Relaxed structures: amorphous SiO2/HfO2 with an oxide layer of 75% Sm and 25% Bi

Each slab has the added oxide between SiO2 below and HfO2 above. Learned potentials melted, quenched and relaxed it. DFT then relaxed only its middle, for up to 12 steps.

A slab (Bi2Hf24O108Si24Sm6), relaxed in r2SCAN:
164
Lattice="10.5 0 0 0 10.5 0 0 0 29" pbc="T T F"
O 6.786 10.088 5.03
O 9.535 0.22 5.235
O 4.285 0.281 5.223
O 1.712 0.873 5.158
O 4.627 8.132 5.289
O 4.343 5.45 5.537
O 7.779 2.079 5.589
O 3.583 2.873 5.582
O 2.183 6.984 5.605
Si 5.308 9.598 5.641
Si 8.001 0.454 5.768
Si 3.167 1.306 5.791
O 9.868 6.897 5.914
Si 0.483 0.132 5.97
Si 3.774 6.914 6.001
O 8.024 4.979 6.181
O 0.832 9.074 6.243
Si 4.42 4.039 6.365
Si 0.841 7.464 6.393
Si 7.532 3.424 6.513
O 5.934 3.531 6.571
Si 8.569 6.41 6.804
O 7.524 7.674 7.045
O 5.565 9.463 7.238
O 7.997 10.326 7.297
O 0.487 0.898 7.417
O 3.092 1.121 7.396
O 3.866 6.94 7.645
Si 7.041 9.083 7.799
O 8.294 2.97 7.864
O 3.903 4.361 7.879
O 1.005 6.893 7.916
O 9.058 6.115 8.314
Si 1.804 0.98 8.361
Si 3.947 5.738 8.752
Si 10.248 7.052 8.975
O 2.446 10.023 8.995
O 9.706 8.613 9.053
Si 7.854 2.184 9.215
O 6.196 2.179 9.321
O 1.938 2.225 9.43
O 6.999 9.134 9.391
O 8.476 0.74 9.483
O 5.359 5.563 9.56
O 2.813 5.985 9.847
O 4.541 8.472 9.906
Si 9.523 10.047 9.898
O 0.417 0.292 10.066
Si 3.48 9.709 10.167
O 4.426 0.545 10.384
O 0.276 6.48 10.396
Si 5.135 1.956 10.543
O 8.348 3.065 10.508
Si 6.03 8.562 10.536
Si 2.269 2.784 10.923
O 3.957 3.052 10.923
O 6.812 7.167 10.911
Si 1.673 5.822 10.99
Si 5.876 5.87 11.051
O 1.522 4.204 11.158
O 9.153 9.61 11.423
O 2.781 9.31 11.576
Si 7.423 3.211 11.795
O 6.714 4.667 11.79
O 6.144 2.162 11.866
O 5.886 9.298 11.943
O 4.733 6.119 12.147
O 1.949 1.878 12.225
Sm 0.833 10.328 12.233
O 2.01 6.51 12.399
Sm 7.757 9.404 13.088
O 8.193 3.072 13.189
Sm 3.654 7.856 13.174
O 10.081 1.306 13.634
Sm 4.785 4.17 13.552
O 10.416 8.746 13.858
O 7.875 7.495 14.122
Si 8.71 1.89 14.212
O 7.534 0.757 14.35
Bi 9.8 6.683 14.32
O 2.271 10.318 14.414
O 2.938 3.835 14.577
Sm 1.432 2.079 14.815
O 5.694 8.882 14.807
O 4.791 6.048 14.887
O 5.89 2.977 15.141
O 2.269 7.34 15.081
O 7.824 5.522 15.52
Hf 6.402 7.087 15.499
Hf 1.145 9.103 15.465
Bi 5.682 0.431 15.604
O 8.933 2.647 15.605
O 0.706 4.319 15.689
Hf 2.372 5.415 15.761
O 0.272 0.314 16.181
Hf 7.345 3.804 16.15
O 10.147 7.604 16.203
O 6.985 10.47 17.102
O 3.448 4.76 17.349
O 6.778 7.509 17.386
O 1.593 2.142 17.624
O 5.991 4.764 17.583
O 1.327 5.939 17.67
O 1.65 9.032 17.65
Sm 10.487 3.883 17.793
O 8.222 3.584 17.928
O 4.5 2.353 18
Hf 0.309 0.299 18.146
Si 4.672 3.962 18.086
Hf 10.449 7.516 18.194
O 9.199 6.01 18.643
Hf 6.523 9.237 18.646
O 9.59 9.274 18.57
O 4.619 9.701 18.558
O 9.663 1.738 18.945
Hf 7.299 5.771 19.049
O 3.861 7.205 19.066
Hf 2.76 2.312 19.237
Hf 2.647 5.717 19.264
Hf 2.95 8.94 19.264
Hf 7.799 2.163 19.394
O 4.065 4.165 19.6
O 1.85 0.426 19.651
O 1.463 3.873 19.697
O 6.809 0.483 19.758
O 1.359 7.428 19.793
O 6.684 7.477 19.832
O 6.811 3.918 19.877
O 2.711 2.194 21.436
O 7.962 2.19 21.432
O 2.711 5.692 21.434
O 7.96 5.688 21.433
O 2.711 9.191 21.435
O 7.96 9.188 21.433
O 0.182 2.19 21.631
O 5.433 2.189 21.63
O 0.183 5.691 21.629
O 5.432 5.689 21.628
O 0.183 9.191 21.63
O 5.431 9.189 21.628
Hf 1.295 0.441 21.919
Hf 6.545 0.439 21.915
Hf 1.296 3.942 21.919
Hf 6.546 3.939 21.915
Hf 1.297 7.441 21.918
Hf 6.545 7.44 21.915
Hf 3.96 2.189 23.02
Hf 9.208 2.189 23.018
Hf 3.959 5.689 23.018
Hf 9.208 5.689 23.018
Hf 3.959 9.188 23.019
Hf 9.209 9.188 23.019
O 2.661 0.443 23.393
O 5.104 0.439 23.441
O 7.911 0.442 23.39
O 10.353 0.439 23.442
O 2.661 3.946 23.394
O 5.104 3.938 23.44
O 7.911 3.941 23.391
O 10.352 3.939 23.441
O 2.662 7.442 23.394
O 5.105 7.438 23.438
O 7.911 7.44 23.39
O 10.353 7.44 23.442

A slab (Bi2Hf24O108Si24Sm6), relaxed in r2SCAN:
164
Lattice="10.5 0 0 0 10.5 0 0 0 29" pbc="T T F"
O 10.209 9.089 5.119
O 7.659 10.104 5.109
O 9.969 1.146 5.206
O 5.818 1.536 5.224
O 5.078 9.391 5.184
O 4.571 6.675 5.3
O 2.568 8.235 5.319
O 1.618 2.688 5.469
Si 9.177 10.267 5.639
Si 6.171 0 5.685
O 4.926 4.071 5.67
O 2.42 5.132 5.71
Si 4.148 8.184 5.773
Si 1.2 8.951 5.833
O 1.77 10.483 5.845
O 7.561 3.459 5.858
Si 0.911 1.338 5.975
Si 6.017 2.934 6.063
Si 4.015 5.354 6.088
Si 1.333 4.062 6.304
O 10.188 4.301 6.31
Si 8.727 3.839 6.948
O 0.701 8.116 7.137
O 6.209 0.022 7.315
O 9.097 10.41 7.279
O 4.386 8.223 7.396
O 0.667 1.459 7.575
O 5.759 2.565 7.634
O 4.184 5.686 7.697
O 1.819 3.884 7.825
O 8.077 5.046 7.809
O 8.884 2.545 7.921
Si 9.695 1.157 8.165
Si 5.887 1.155 8.425
Si 4.749 7.035 8.456
O 6.361 6.863 8.666
Si 0.97 7.788 8.672
O 4.318 0.846 8.817
O 1.752 6.318 8.864
Si 7.232 5.557 9.145
Si 1.977 4.739 9.196
O 2.075 8.875 9.2
O 10.162 7.78 9.541
O 9.94 0.868 9.718
O 6.798 1.115 9.733
O 3.393 4.287 9.895
O 6.087 4.451 9.851
O 4.169 7.455 9.914
Si 3.606 0.917 10.238
O 2.102 1.451 10.285
O 0.815 4.453 10.308
O 8.153 5.847 10.431
Si 3.012 8.489 10.463
Si 4.742 3.99 10.705
Si 0.594 1.01 10.863
O 3.696 9.94 10.934
O 4.725 2.123 10.964
Si 6.387 1.446 11.29
Sm 10.471 6.826 11.45
O 2.195 7.834 11.685
O 0.166 2.296 11.781
O 0.62 10.219 11.75
O 7.303 2.574 11.886
Si 0.614 3.85 11.862
O 6.354 0.157 12.199
O 4.909 4.48 12.204
Sm 7.521 4.726 12.261
O 9.855 4.725 12.39
O 1.991 4.126 12.611
O 9.641 7.792 13.217
Bi 5.505 8.912 13.341
Bi 8.769 0.489 13.452
Sm 1.896 9.46 13.472
O 7.328 6.424 13.812
O 3.932 10.057 13.82
Hf 3.45 4.046 14.075
O 7.661 9.138 14.113
Si 8.388 7.617 14.236
O 0.257 0.334 14.716
O 5.244 3.356 14.732
O 7.918 1.622 14.882
O 3.739 5.694 15.014
O 2.225 2.953 15.179
O 1.727 8.069 15.161
O 5.515 8.053 15.549
Sm 5.985 5.658 15.77
O 8.839 7.432 15.757
O 5.721 0.2 15.936
Hf 6.285 2.161 15.966
Hf 0.689 2.009 16.118
Sm 10.474 8.916 16.176
O 7.218 3.927 16.447
O 9.906 3.342 16.579
Si 5.585 9.279 16.639
Sm 2.988 7.169 16.853
O 10.142 0.557 17.346
O 4.899 2.437 17.574
O 4.616 5.318 17.666
O 4.37 8.923 17.657
O 1.855 2.17 17.786
O 7.143 6.213 17.797
O 1.432 8.572 17.773
O 6.809 9.241 17.795
O 1.97 5.246 17.883
O 7.502 1.805 17.954
Hf 8.518 3.88 17.978
Hf 3.357 3.684 18.196
Hf 8.435 0.031 18.423
O 9.225 8.418 18.446
O 9.462 5.806 18.607
Si 8.336 7.015 18.605
O 10.037 3.373 19.3
Hf 5.844 2.02 19.409
Hf 5.739 5.582 19.43
Hf 0.75 1.749 19.478
Hf 0.776 5.233 19.462
Hf 0.708 9.006 19.527
Hf 5.478 9.152 19.524
O 4.677 0.425 19.605
O 7.228 3.845 19.691
O 4.769 7.247 19.74
O 9.853 0.194 19.822
O 4.643 3.746 19.756
O 1.906 0.077 19.939
O 2.022 3.593 19.936
O 7.162 0.126 19.98
O 1.453 7.117 19.976
O 7.464 7.157 19.975
O 0.803 1.91 21.599
O 6.053 1.913 21.603
O 0.808 5.413 21.601
O 6.056 5.411 21.602
O 0.806 8.915 21.601
O 6.056 8.914 21.603
O 3.331 1.912 21.8
O 8.582 1.911 21.798
O 3.335 5.411 21.799
O 8.584 5.412 21.796
O 3.334 8.912 21.799
O 8.583 8.912 21.805
Hf 2.22 0.161 22.084
Hf 7.471 0.162 22.088
Hf 2.221 3.662 22.085
Hf 7.47 3.662 22.085
Hf 2.223 7.162 22.085
Hf 7.472 7.161 22.087
Hf 4.806 1.911 23.19
Hf 10.057 1.91 23.186
Hf 4.808 5.41 23.189
Hf 10.057 5.41 23.186
Hf 4.808 8.912 23.188
Hf 10.06 8.911 23.189
O 0.856 0.163 23.558
O 3.663 0.162 23.611
O 6.104 0.163 23.561
O 8.914 0.164 23.614
O 0.853 3.661 23.556
O 3.661 3.662 23.614
O 6.104 3.66 23.559
O 8.912 3.662 23.609
O 0.855 7.163 23.557
O 3.664 7.162 23.611
O 6.105 7.16 23.559
O 8.914 7.159 23.613

A slab (Bi2Hf24O108Si24Sm6), relaxed in r2SCAN:
164
Lattice="10.5 0 0 0 10.5 0 0 0 30" pbc="T T F"
O 7.376 3.233 5.285
O 6.539 0.26 5.693
Si 7.037 1.801 6.07
O 9.09 5.178 6.185
O 6.461 5.6 6.239
Si 7.638 4.477 6.326
O 8.537 1.467 6.598
O 4.227 7.091 6.699
O 10.352 9.984 6.654
O 5.668 2.308 6.81
O 6.605 8.215 6.757
O 0.634 2.072 6.878
O 10.481 7.232 6.913
Si 6.073 9.755 6.909
O 4.453 9.65 7.046
Si 5.798 6.813 7.068
Si 9.944 0.983 7.184
O 2.06 8.692 7.18
O 3.15 3.108 7.275
O 0.946 4.693 7.287
Si 10.15 5.696 7.31
Si 0.469 8.68 7.43
Si 3.575 8.362 7.516
Si 1.544 3.213 7.616
O 7.687 3.846 7.824
Si 4.573 2.698 7.936
O 6.627 10.364 8.325
O 5.784 6.479 8.675
O 9.738 0.863 8.785
O 9.519 5.755 8.803
O 4.537 1.378 8.892
O 5.279 3.87 8.85
O 0.088 8.867 9.012
O 3.736 7.984 9.105
O 1.504 2.949 9.203
Si 6.876 3.673 9.208
Si 5.978 0.838 9.457
O 6.948 2.103 9.704
Si 4.856 7.052 9.836
Si 0.021 10.327 9.798
O 1.549 0.246 9.959
O 7.511 4.719 10.194
Si 9.08 5.134 10.241
O 10.019 3.815 10.423
Si 1.118 3.771 10.602
O 4.207 5.929 10.75
O 5.891 7.941 10.656
O 5.512 10.496 10.773
O 1.771 5.219 10.947
Sm 3.145 1.035 11.048
O 9.695 10.385 11.188
O 9.154 5.871 11.665
Si 6.035 9.161 11.656
O 1.583 2.773 11.861
Si 3.032 5.865 11.882
O 7.555 9.295 12.035
O 5.353 2.377 12.332
O 2.878 7.423 12.43
Si 8.654 10.413 12.44
O 2.906 10.143 12.627
O 7.809 1.289 12.663
O 7.645 3.877 12.736
O 5.112 8.901 12.938
O 3.402 4.872 13.049
Si 8.858 4.924 12.998
Si 6.812 2.514 13.063
O 10.224 4.054 13.22
Si 3.479 8.758 13.207
Si 0.757 2.858 13.401
O 0.215 1.377 13.508
O 9.278 9.919 13.843
Sm 3.988 2.992 14.088
O 8.539 5.877 14.211
O 1.782 3.126 14.592
Si 10.307 0.332 14.738
O 6.356 2.607 14.656
O 3.439 8.673 14.828
O 1.034 9.91 15.191
O 0.861 6.687 15.393
O 4.333 4.413 15.717
Bi 5.212 6.553 15.691
O 9.682 1.14 15.935
Bi 9.315 6.266 16.128
Hf 1.708 8.346 16.171
Sm 1.933 4.853 16.293
Hf 6.058 3.507 16.535
O 4.194 1.695 16.564
O 10.166 4.417 16.556
O 6.739 5.34 16.558
Sm 4.768 9.94 16.709
O 3.354 6.598 16.8
O 6.094 8.078 17.174
O 7.667 2.808 17.454
O 0.193 8.236 17.487
Sm 10.067 2.401 17.688
O 3.135 8.879 17.655
O 1.946 3.39 18.025
O 5.272 3.318 18.441
Hf 3.385 2.138 18.498
O 1.821 0.871 18.749
O 1.578 6.044 18.667
O 5.324 0.664 18.781
O 5.134 5.975 18.798
O 8.594 1.033 18.939
Hf 3.351 7.204 18.907
O 8.618 6.543 18.966
Hf 6.664 7.366 19.04
Hf 6.881 2.101 19.149
Hf 0.137 7.407 19.267
O 9.855 3.752 19.67
O 4.839 8.321 19.777
O 1.955 8.309 19.957
O 7.212 9.056 19.971
O 10.155 9.068 20.22
O 3.568 3.293 20.26
Sm 1.528 4.427 20.267
Hf 5.073 4.691 20.344
O 6.983 3.684 20.381
Hf 8.608 5.039 20.44
Hf 1.534 10.253 20.375
Hf 5.27 10.075 20.492
Hf 8.719 10.352 20.486
O 3.451 6.02 20.748
O 3.448 0.46 20.869
O 10.358 6.1 20.942
O 6.782 6.186 20.868
O 6.852 0.925 20.955
O 10.464 0.949 20.996
O 1.649 4.915 22.577
O 5.144 4.915 22.575
O 8.646 4.92 22.571
O 1.644 10.166 22.573
O 5.152 10.167 22.572
O 8.643 10.168 22.574
O 1.645 2.191 22.773
O 5.149 2.191 22.767
O 8.647 2.196 22.758
O 1.649 7.441 22.769
O 5.146 7.443 22.765
O 8.646 7.443 22.766
Hf 3.396 1.078 23.056
Hf 6.899 1.075 23.056
Hf 10.394 1.078 23.057
Hf 3.397 6.326 23.061
Hf 6.895 6.327 23.056
Hf 10.396 6.329 23.056
Hf 1.646 3.664 24.161
Hf 5.148 3.66 24.158
Hf 8.646 3.662 24.153
Hf 1.647 8.912 24.157
Hf 5.148 8.912 24.156
Hf 8.646 8.913 24.157
O 3.396 4.954 24.535
O 6.895 4.953 24.526
O 10.395 4.956 24.528
O 3.397 10.205 24.525
O 6.896 10.204 24.532
O 10.391 10.205 24.529
O 3.398 2.513 24.584
O 6.901 2.511 24.581
O 10.392 2.514 24.584
O 3.398 7.764 24.584
O 6.895 7.762 24.583
O 10.396 7.764 24.582

A slab (Bi2Hf24O108Si24Sm6), relaxed in r2SCAN:
164
Lattice="10.5 0 0 0 10.5 0 0 0 30" pbc="T T F"
O 6.931 1.698 5.451
O 6.355 4.455 5.68
O 7.755 9.486 5.675
O 8.863 3.273 5.8
O 6.727 7.056 5.95
O 9.401 7.14 6.038
Si 7.271 3.165 6.095
Si 6.895 0.259 6.252
O 0.881 2.665 6.288
Si 8.002 7.991 6.336
O 5.298 10.439 6.254
O 4.234 6.1 6.365
Si 5.842 5.8 6.495
O 1.516 6.285 6.503
O 3.029 1.208 6.872
Si 10.006 3.238 6.937
O 3.01 3.944 6.895
Si 10.464 6.344 7.044
Si 2.876 5.554 7.088
Si 2.219 2.569 7.207
O 10.113 4.796 7.383
Si 4.367 0.51 7.458
O 7.133 3.147 7.707
O 7.339 0.576 7.811
O 8.03 8.326 7.921
O 6.109 5.636 8.083
O 9.803 2.257 8.255
O 5.075 1.674 8.36
O 4.183 9.731 8.42
O 10.271 7.116 8.467
Si 6.678 1.872 8.578
O 2.779 5.827 8.688
O 1.797 2.549 8.786
Si 8.895 7.682 9.126
O 5.859 8.022 9.275
Si 6.292 6.471 9.433
Si 0.339 2.587 9.505
O 7.892 6.456 9.726
Si 4.586 8.882 9.72
O 7.079 1.944 10.111
Si 3.507 6.198 10.093
O 3.438 7.834 10.234
O 0.354 4.02 10.345
O 5.094 5.833 10.36
O 9.062 8.559 10.464
O 0.22 1.441 10.657
O 5.006 9.929 10.903
O 2.666 0.625 11.006
O 2.684 5.31 11.137
Si 1.443 4.368 11.54
O 4.927 1.951 11.634
Si 6.503 2.444 11.566
Si 4.115 0.554 11.686
O 6.803 3.982 11.748
Si 1.431 1.36 11.751
Si 8.426 8.172 11.949
O 1.922 2.895 12.06
O 6.797 7.958 12.115
O 7.239 1.566 12.731
O 9.045 6.896 12.711
O 0.857 5.152 12.816
O 8.705 9.448 12.938
O 1.059 0.647 13.143
Sm 7.031 5.673 13.149
O 4.032 10.483 13.211
Sm 6.468 10.016 13.338
Bi 9.267 2.521 13.49
O 7.951 3.879 14.449
Si 0.969 5.075 14.434
O 5.205 4.675 14.528
Bi 2.391 0.198 14.769
Sm 9.356 8.29 14.784
O 9.154 1.062 14.944
O 0.12 3.784 14.864
O 2.532 5.167 14.996
O 0.237 6.385 15.116
O 7.803 6.566 15.157
O 1.681 8.835 15.156
O 7.023 9.03 15.29
O 5.781 0.773 15.425
Si 4.075 5.069 15.608
Sm 6.332 3.008 15.824
O 4.322 6.576 16.187
Sm 9.119 4.994 16.342
Si 6.454 10.141 16.392
Hf 6.444 6.983 16.684
Sm 1.868 7.077 16.751
Hf 9.511 1.065 16.872
O 4.254 3.969 16.852
O 10.019 9.492 16.906
O 8.335 2.869 17.002
O 0.734 2.036 17.058
O 6.869 5.057 17.077
O 5.347 9.194 17.163
O 7.594 0.264 17.321
O 0.936 4.949 17.319
O 8.098 7.831 17.468
Si 9.334 8.623 18.131
O 10.325 7.339 18.467
O 6.007 2.164 18.563
Hf 0.774 3.455 18.55
O 5.811 7.062 18.643
O 2.9 7.661 18.703
O 9.608 1.885 18.924
O 2.68 2.744 18.949
Hf 4.523 3.567 18.917
Hf 7.888 3.135 18.985
Hf 4.688 8.766 19.05
O 9.304 4.584 19.051
O 9.128 9.563 19.43
O 4.027 0.128 19.511
O 6.47 4.333 19.821
O 1.168 5.096 20.012
O 4.094 5.166 19.956
O 6.273 9.559 20.011
O 1.193 10.355 20.07
Hf 9.916 6.27 20.183
Hf 5.968 0.915 20.299
Hf 2.589 6.494 20.337
Hf 9.926 0.598 20.415
Hf 2.558 1.228 20.36
Hf 6.113 6.18 20.364
O 7.797 1.903 20.708
O 7.986 6.894 20.7
O 0.815 2.275 20.85
O 4.445 2.297 20.833
O 0.88 7.486 20.92
O 4.445 7.562 20.861
O 2.65 0.991 22.482
O 6.152 0.992 22.482
O 9.648 0.985 22.479
O 2.644 6.24 22.48
O 6.15 6.242 22.477
O 9.653 6.235 22.478
O 2.65 3.516 22.671
O 6.149 3.517 22.668
O 9.649 3.511 22.674
O 2.65 8.766 22.672
O 6.149 8.768 22.669
O 9.651 8.762 22.671
Hf 0.9 2.397 22.963
Hf 4.399 2.401 22.963
Hf 7.899 2.398 22.964
Hf 0.899 7.646 22.964
Hf 7.899 7.649 22.959
Hf 4.398 7.652 22.961
Hf 2.649 4.984 24.062
Hf 6.15 4.985 24.059
Hf 9.65 4.983 24.062
Hf 2.65 10.233 24.064
Hf 6.151 10.234 24.062
Hf 9.65 10.231 24.062
O 0.897 1.023 24.434
O 4.4 1.025 24.434
O 7.9 1.025 24.438
O 0.897 6.273 24.439
O 4.398 6.276 24.43
O 7.899 6.276 24.43
O 0.901 3.832 24.489
O 4.4 3.835 24.488
O 7.897 3.835 24.489
O 0.9 9.082 24.49
O 4.401 9.084 24.49
O 7.899 9.083 24.486

A slab (Bi2Hf24O108Si24Sm6), relaxed in r2SCAN:
164
Lattice="10.5 0 0 0 10.5 0 0 0 30" pbc="T T F"
O 0.493 5.216 5.464
O 2.573 7.153 5.652
O 10.473 7.84 5.907
O 10.097 2.412 6.068
Si 1.056 6.641 6.09
O 5.292 7.533 6.172
O 3.752 9.564 6.204
O 7.954 8.522 6.317
Si 0.107 3.94 6.456
O 7.368 5.939 6.532
Si 3.743 7.962 6.504
O 5.491 1.182 6.671
Si 6.806 7.455 6.788
O 10.063 10.273 6.794
O 2.925 1.389 6.943
Si 9.496 8.738 6.859
Si 4.159 0.345 7.096
O 8.011 1.134 7.204
Si 9.605 1.288 7.176
O 1.523 3.655 7.16
O 6.892 3.44 7.324
O 9.396 4.462 7.394
Si 6.64 1.864 7.602
Si 7.82 4.749 7.557
O 1.114 6.364 7.682
Si 2.595 2.684 7.834
O 3.295 7.754 8.069
O 3.906 3.559 8.153
O 6.683 7.696 8.399
O 9.544 8.254 8.421
O 5.128 5.672 8.621
O 4.412 10.347 8.633
O 10.08 1.79 8.67
Si 2.109 6.927 8.814
O 7.615 5.301 9.076
O 6.284 1.548 9.167
O 2.072 2.208 9.27
Si 4.027 4.717 9.274
Si 6.416 6.373 9.284
O 2.686 5.581 9.523
O 7.022 9.696 9.511
Si 8.463 8.864 9.598
Si 5.696 0.102 9.68
Si 0.612 2.111 9.898
O 1.355 7.83 9.888
O 9.356 10.082 10.174
O 0.244 3.547 10.569
O 8.319 7.667 10.609
O 4.516 4.231 10.755
O 6.091 6.374 10.876
O 0.689 0.983 11.068
O 5.191 0.101 11.239
Si 1.122 7.501 11.457
Si 10.185 10.283 11.517
O 0.167 6.125 11.552
Si 5.594 4.991 11.694
O 6.99 4.173 11.774
Si 0.455 4.488 11.913
O 0.231 8.795 12.026
Sm 8.309 6.178 12.134
Bi 8.266 2.48 12.242
O 2.483 7.403 12.222
O 9.533 4.161 12.701
O 9.314 0.26 12.775
O 1.751 4.369 12.76
O 5.18 8.45 12.841
Si 5.124 10.053 12.807
O 5.359 5.539 13.162
O 6.412 0.239 13.588
O 3.715 10.41 13.605
O 7.759 7.482 13.846
O 7.681 2.433 14.246
Sm 2.8 8.148 14.217
Hf 5.818 7.15 14.329
O 2.583 2.145 14.435
Sm 9.621 9.152 14.382
O 1.297 10.095 14.473
O 0.638 7.368 14.554
Si 2.572 0.596 14.694
Si 7.179 0.996 14.831
Sm 2.186 4.207 14.964
O 3.706 6.186 15.16
O 4.831 8.519 15.391
O 8.473 0.263 15.583
O 10.378 5.096 15.614
Si 0.16 6.669 15.924
O 6.248 1.094 16.142
O 2.99 0.2 16.256
O 6.294 6.411 16.259
O 9.297 7.491 16.301
O 0.98 2.979 16.713
O 3.269 4.306 17.031
O 1.363 6.784 17.029
Hf 9.714 3.808 17.088
Hf 4.44 6.041 17.093
Sm 4.948 9.858 17.09
Hf 7.727 7.094 17.531
O 7.191 9.094 17.478
Hf 7.725 0.554 17.709
O 8.411 5.168 17.807
O 8.989 2.163 18.186
O 4.508 7.765 18.202
Bi 1.72 10.101 18.201
Hf 2.047 3.507 18.379
O 5.466 5.077 18.523
O 6.072 1.068 18.642
O 0.276 4.662 18.594
O 10.363 8.263 18.671
O 1.138 1.493 18.96
Hf 1.197 6.725 19.082
O 3.627 10.359 19.051
O 2.693 5.315 19.407
O 8.524 10.393 19.507
O 3.499 2.8 19.572
O 7.94 7.186 19.567
O 2.345 8.142 19.822
Hf 4.809 1.336 20.117
Hf 9.952 1.34 20.079
Sm 8.91 4.971 20.139
Hf 4.516 4.696 20.157
Hf 4.281 8.34 20.183
Hf 9.259 8.579 20.225
O 10.285 3.149 20.747
O 10.432 6.603 20.681
O 5.696 3.1 20.765
O 5.134 6.601 20.755
O 5.396 9.953 20.777
O 0.213 10.083 20.758
O 4.141 1.339 22.378
O 9.391 1.336 22.374
O 4.141 4.843 22.381
O 9.392 4.837 22.37
O 4.14 8.339 22.381
O 9.39 8.336 22.371
O 1.421 1.335 22.578
O 6.67 1.335 22.564
O 1.422 4.834 22.575
O 6.671 4.835 22.566
O 1.421 8.337 22.576
O 6.667 8.333 22.572
Hf 0.308 3.085 22.86
Hf 5.556 3.085 22.856
Hf 0.308 6.585 22.856
Hf 5.553 6.583 22.863
Hf 0.307 10.085 22.859
Hf 5.556 10.085 22.858
Hf 2.895 1.335 23.966
Hf 8.142 1.333 23.956
Hf 2.893 4.835 23.967
Hf 8.144 4.833 23.955
Hf 2.893 8.335 23.968
Hf 8.145 8.332 23.957
O 4.191 3.088 24.332
O 9.439 3.088 24.33
O 4.19 6.586 24.342
O 9.44 6.583 24.327
O 4.192 10.088 24.337
O 9.44 10.082 24.331
O 1.748 3.086 24.392
O 6.997 3.083 24.379
O 1.748 6.586 24.387
O 6.998 6.581 24.385
O 1.749 10.086 24.391
O 6.999 10.086 24.38

A slab (Bi2Hf24O108Si24Sm6), relaxed in r2SCAN:
164
Lattice="10.5 0 0 0 10.5 0 0 0 29" pbc="T T F"
O 1.396 0.926 5.134
O 4.021 1.155 5.176
O 2.792 8.955 5.181
O 6.609 2.054 5.329
O 0.823 3.657 5.439
Si 2.76 0.124 5.594
O 9.337 1.757 5.581
O 4.261 6.503 5.631
O 4.731 3.863 5.704
Si 0.438 2.083 5.824
Si 5.057 2.26 5.862
O 1.676 6.366 6.028
Si 2.963 7.455 6.011
O 9.622 5.495 6.24
Si 7.914 2.068 6.334
Si 0.707 5.04 6.378
Si 5.08 5.308 6.429
O 6.716 5.609 6.442
O 8.079 3.522 7.038
Si 8.201 5.135 7.011
O 2.84 0.066 7.213
O 0.707 1.94 7.406
O 7.493 1.018 7.525
O 5.08 1.998 7.475
O 3.342 8.028 7.488
O 5.368 9.921 7.788
O 1.086 4.467 7.89
O 4.499 5.243 7.958
Si 3.788 9.513 7.982
Si 6.01 0.874 8.204
O 8.447 5.785 8.468
Si 0.792 3.009 8.609
O 10.177 7.695 9.301
O 9.886 3.012 9.413
O 2.031 2.82 9.605
Si 4.812 5.534 9.574
O 5.382 7.077 9.578
O 3.774 9.291 9.635
Si 9.251 6.377 9.688
O 6.279 1.001 9.784
O 8.457 9.864 9.91
O 5.859 4.575 10.421
Si 4.907 8.368 10.428
Si 9.36 8.636 10.426
O 1.518 0.472 10.577
O 9.912 5.188 10.583
O 3.501 5.559 10.553
O 8.359 7.296 10.745
Si 7.149 10.465 10.696
Si 1.635 1.993 10.927
O 6.155 9.214 10.933
Si 9.544 3.57 10.964
O 7.933 3.23 11.085
O 0.246 2.58 11.634
Si 6.456 3.671 11.679
O 10.27 8.912 11.717
O 4.103 7.845 11.752
Si 3.228 6.407 11.934
O 1.727 7.032 11.859
Sm 2.151 9.47 11.932
O 7.687 0.647 12.031
O 2.647 2.428 12.118
O 5.295 2.633 12.183
Bi 10.223 6.759 12.678
O 4.042 0.243 12.764
O 9.57 4.229 12.825
Si 4.011 1.854 12.898
O 6.92 4.402 13.108
O 3.594 5.819 13.365
Si 7.959 0.193 13.574
O 7.603 9.112 13.609
O 1.479 10.483 13.791
Si 8.35 4.454 13.91
Sm 0.879 2.42 14.028
O 9.429 0.67 14.088
O 6.869 1.043 14.417
O 3.448 2.16 14.408
Bi 6.491 7.542 14.411
O 8.545 5.996 14.506
O 0.761 6.672 14.488
O 8.883 3.682 15.258
O 1.247 4.311 15.338
O 4.501 8.197 15.332
Sm 3.339 10.489 15.289
Sm 2.846 6.473 15.408
Hf 0.148 10.036 15.388
O 9.261 8.657 15.669
Hf 10.212 5.509 15.805
O 1.736 8.781 15.827
Si 6.566 1.097 16
O 1.051 1.347 16.061
O 6.156 2.653 16.249
O 5.419 0.016 16.34
O 6.829 7.687 16.481
O 7.87 0.809 16.96
O 0.481 6.752 17.235
Sm 1.786 3.199 17.429
O 3.526 4.802 17.359
Hf 5.114 8.597 17.392
Hf 8.531 8.675 17.508
Sm 8.274 3.148 17.567
O 10.225 4.376 17.574
O 6.769 4.876 17.59
O 3.338 7.332 17.55
O 3.286 9.833 17.637
O 10.441 9.731 17.655
Hf 5.159 3.533 17.8
O 3.75 2.078 17.886
Hf 1.668 8.48 17.937
O 6.808 9.308 18.238
O 8.69 7.012 18.628
O 6.339 2.323 18.856
O 5.305 7.161 19.004
O 1.485 1.741 19.122
Hf 10.482 5.748 19.129
Hf 3.415 5.978 19.135
Hf 7.067 0.539 19.24
Hf 3.296 0.625 19.191
O 8.906 1.774 19.209
Hf 6.977 5.975 19.2
Hf 10.407 0.55 19.273
O 1.72 4.591 19.513
O 1.623 7.1 19.454
O 5.065 4.635 19.632
O 8.653 4.69 19.687
O 8.766 9.736 19.673
O 1.699 9.754 19.666
O 5.096 10.254 19.677
O 3.431 0.519 21.315
O 6.921 0.519 21.316
O 10.422 0.519 21.313
O 3.429 5.768 21.314
O 6.923 5.769 21.314
O 10.426 5.77 21.312
O 3.428 3.238 21.504
O 6.93 3.239 21.506
O 10.426 3.239 21.502
O 3.425 8.489 21.513
O 6.92 8.488 21.514
O 10.422 8.49 21.516
Hf 1.677 4.353 21.791
Hf 5.178 4.356 21.791
Hf 8.677 4.354 21.792
Hf 1.673 9.601 21.797
Hf 5.173 9.606 21.802
Hf 8.67 9.602 21.799
Hf 3.426 1.767 22.897
Hf 6.926 1.768 22.899
Hf 10.424 1.766 22.896
Hf 3.424 7.014 22.902
Hf 6.92 7.013 22.903
Hf 10.422 7.013 22.902
O 1.674 0.467 23.269
O 5.174 0.471 23.278
O 8.671 0.468 23.272
O 1.675 2.909 23.315
O 5.176 2.913 23.317
O 8.678 2.912 23.321
O 1.673 5.714 23.268
O 5.175 5.716 23.272
O 8.674 5.716 23.27
O 1.673 8.157 23.325
O 5.171 8.16 23.331
O 8.67 8.157 23.326
